Relaxed structures: P21/c As2Se3(010) on Fm-3m PbF2(110)

1 cell of As2Se3(010) on 2 of PbF2(110), with [100] along [1-10]; the film is strained by −2.5% and −3.5% in the plane and +1.8% along its normal. The learned potential PET-MAD placed the film on the substrate, for up to three pairs of terminations. DFT then relaxed up to 6 Å on each side of the interface, with the rest of the substrate held and the rest of the film rigid, and the same atoms of each slab alone.

The interface (20 As, 36 F, 18 Pb and 30 Se atoms), relaxed in r2SCAN+rVV10:
104
Lattice="4.1675 0 0 0 11.7875 0 0 0 56" pbc="T T F"
F 2.086 1.389 6.937
F 2.084 4.497 6.915
Pb 4.15 5.891 6.873
F 2.086 7.282 6.937
F 2.084 10.391 6.915
Pb 4.15 11.785 6.873
F 4.167 1.4 8.777
Pb 2.08 2.947 8.754
F 4.164 4.49 8.772
F 4.167 7.294 8.777
Pb 2.08 8.841 8.754
F 4.164 10.384 8.772
F 2.083 1.457 10.991
F 2.087 4.429 10.984
Pb 4.163 5.891 10.998
F 2.083 7.351 10.991
F 2.087 10.323 10.984
Pb 4.163 11.784 10.998
F 0 1.473 13.055
Pb 2.084 2.947 13.055
F 0 4.42 13.055
F 0 7.367 13.055
Pb 2.084 8.841 13.055
F 0 10.314 13.055
Pb 0 0 15.139
F 2.084 1.473 15.139
F 2.084 4.42 15.139
Pb 0 5.894 15.139
F 2.084 7.367 15.139
F 2.084 10.314 15.139
F 0 1.473 17.223
Pb 2.084 2.947 17.223
F 0 4.42 17.223
F 0 7.367 17.223
Pb 2.084 8.841 17.223
F 0 10.314 17.223
F 2.063 1.448 19.267
F 2.104 4.432 19.286
Pb 0.014 5.898 19.276
F 2.103 7.363 19.293
F 2.063 10.334 19.273
Pb 4.147 11.786 19.266
F 0.031 4.439 21.419
F 0.019 7.341 21.432
F 4.126 1.375 21.514
Pb 2.085 2.939 21.465
Pb 2.071 8.834 21.489
F 4.116 10.401 21.526
F 2.171 4.508 23.227
Pb 0.005 5.888 23.349
F 2.163 7.28 23.259
F 1.994 1.399 23.38
F 1.996 10.361 23.436
Pb 4.077 11.778 23.413
Se 0.375 3.207 25.574
Se 0.407 8.433 25.733
As 1.95 1.556 26.402
Se 2.571 5.838 26.617
As 1.977 10.091 26.558
Se 0.501 11.735 27.586
As 4.023 4.188 27.7
As 3.983 7.425 27.819
Se 2.47 2.535 28.517
Se 2.473 9.117 28.704
Se 2.103 5.511 30.578
Se 2.1 0.243 30.895
As 0.596 7.196 31.487
Se 4.09 2.825 31.696
As 0.551 10.396 31.741
As 2.634 4.496 32.706
Se 2.009 8.729 32.755
As 2.675 1.29 32.963
Se 0.014 6.133 33.545
Se 0.019 11.399 33.873
Se 0.226 3.153 35.652
Se 0.233 8.44 35.978
As 1.732 1.471 36.559
Se 2.399 5.84 36.763
As 1.785 10.074 36.817
As 3.866 4.176 37.775
Se 0.316 11.731 37.831
As 3.809 7.372 38.031
Se 2.315 2.541 38.614
Se 2.307 9.054 38.946
Se 2.103 5.511 40.74
Se 2.1 0.243 41.057
As 0.596 7.196 41.648
Se 4.09 2.825 41.858
As 0.551 10.396 41.903
As 2.634 4.496 42.868
Se 2.009 8.729 42.916
As 2.675 1.29 43.125
Se 0.014 6.133 43.707
Se 0.019 11.399 44.035
Se 0.415 3.136 45.914
Se 0.43 8.371 46.128
As 1.924 1.444 46.814
Se 2.575 5.785 47.003
As 1.974 10.034 46.974
As 4.045 4.143 48.024
Se 0.496 11.674 48.011
As 4.012 7.362 48.205
Se 2.506 2.475 48.885
Se 2.485 9.032 49.081

The strained slab of P21/c As2Se3(010) alone (20 As and 30 Se atoms), relaxed in r2SCAN+rVV10:
50
Lattice="4.1675 0 0 0 11.7875 0 0 0 38.4" pbc="T T F"
Se 0.374 3.235 7.439
Se 0.395 8.411 7.639
As 1.874 1.54 8.288
Se 2.555 5.844 8.491
As 1.909 10.102 8.49
Se 0.463 11.748 9.53
As 4.011 4.21 9.558
As 3.959 7.402 9.71
Se 2.47 2.537 10.367
Se 2.465 9.115 10.6
Se 2.039 5.562 12.474
Se 2.036 0.295 12.791
As 0.532 7.247 13.383
Se 4.026 2.877 13.592
As 0.487 10.448 13.637
As 2.57 4.548 14.602
Se 1.945 8.781 14.65
As 2.611 1.342 14.859
Se 4.118 6.184 15.441
Se 4.122 11.451 15.769
Se 0.162 3.204 17.547
Se 0.169 8.492 17.873
As 1.668 1.522 18.454
Se 2.335 5.891 18.659
As 1.721 10.126 18.713
As 3.802 4.228 19.671
Se 0.253 11.783 19.727
As 3.745 7.424 19.927
Se 2.251 2.593 20.51
Se 2.243 9.106 20.841
Se 2.039 5.562 22.635
Se 2.036 0.295 22.953
As 0.532 7.247 23.544
Se 4.026 2.877 23.753
As 0.487 10.448 23.799
As 2.57 4.548 24.763
Se 1.945 8.781 24.812
As 2.611 1.342 25.021
Se 4.118 6.184 25.603
Se 4.122 11.451 25.931
Se 0.351 3.188 27.809
Se 0.367 8.423 28.024
As 1.861 1.496 28.71
Se 2.511 5.837 28.899
As 1.91 10.086 28.87
As 3.981 4.194 29.92
Se 0.432 11.726 29.907
As 3.948 7.413 30.101
Se 2.442 2.527 30.781
Se 2.421 9.084 30.977
